Relaxed point defects in RhCu9Al8 (P2/c)

Each is one defect in a periodic cell, named by the atoms that it adds and removes. Nearby atoms may have rearranged, and its site needn't be the most stable one. Unless it was free, the lattice is the bulk crystal's, which may come from another functional.

One Cu vacancy (Al32Cu35Rh4), relaxed in r2SCAN:
71
Lattice="15.1674 0 -0.0003 -14.6285 4.4083 -6.9074 -15.7064 4.4083 6.9081" pbc="T T T"
Rh -14.79 5.42 -5.255
Cu -4.684 5.225 -5.248
Cu -9.695 5.218 -5.096
Al -3.927 3.086 -4.095
Cu -6.412 3.632 -4.057
Cu -1.409 3.55 -4.1
Al -8.829 3.014 -3.955
Al 1.184 3.326 -3.986
Cu -11.389 3.53 -3.964
Cu -3.2 5.268 -2.949
Al -15.663 5.611 -2.926
Al -5.802 5.792 -2.938
Cu -8.231 5.184 -2.834
Al -10.751 5.691 -2.785
Al -2.417 3.122 -1.793
Cu -4.955 3.601 -1.79
Al -17.562 7.518 -1.8
Cu -7.452 3.004 -1.725
Al 2.661 3.235 -1.708
Rh 0.116 3.398 -1.722
Cu -22.613 7.409 -1.724
Al -12.49 7.504 -1.663
Cu -9.954 3.586 -1.644
Cu -1.672 0.889 -0.679
Cu -16.823 5.311 -0.679
Al -19.358 5.745 -0.65
Cu 8.481 0.777 -0.604
Al 0.922 1.22 -0.583
Al -4.202 1.336 -0.646
Cu -6.679 5.185 -0.599
Al -14.201 5.592 -0.636
Cu 3.481 0.856 -0.495
Al 6.063 1.385 -0.5
Cu -11.633 5.275 -0.464
Al -9.088 5.8 -0.496
Al -6.078 3.021 0.517
Cu -3.51 3.57 0.504
Al -21.234 7.429 0.514
Al -16.047 7.595 0.55
Cu -18.664 7.976 0.504
Al -0.905 3.226 0.556
Cu 1.684 3.506 0.624
Cu -8.491 3.631 0.612
Al -10.956 7.492 0.648
Cu -23.645 8.043 0.623
Al 4.188 3.052 0.652
Cu -13.484 7.925 0.653
Al -2.682 1.31 1.659
Cu 7.443 1.404 1.737
Cu -5.215 5.225 1.66
Rh -15.277 5.422 1.698
Al -17.828 5.715 1.651
Cu -7.72 5.811 1.735
Cu -10.229 5.201 1.801
Al -12.763 5.688 1.794
Al 2.354 1.249 1.863
Al -4.478 3.082 2.817
Cu -1.967 3.547 2.806
Al 0.609 3.2 2.886
Cu -6.962 3.629 2.852
Al -9.382 3.008 2.957
Cu -11.977 3.486 2.966
Cu -3.755 5.26 3.96
Al -16.297 5.634 3.98
Al -6.337 5.793 3.968
Cu -8.757 5.178 4.066
Cu -13.738 5.309 4.087
Al -11.244 5.716 4.111
Cu -5.486 3.599 5.12
Rh -0.385 3.397 5.173
Cu -10.474 3.593 5.267
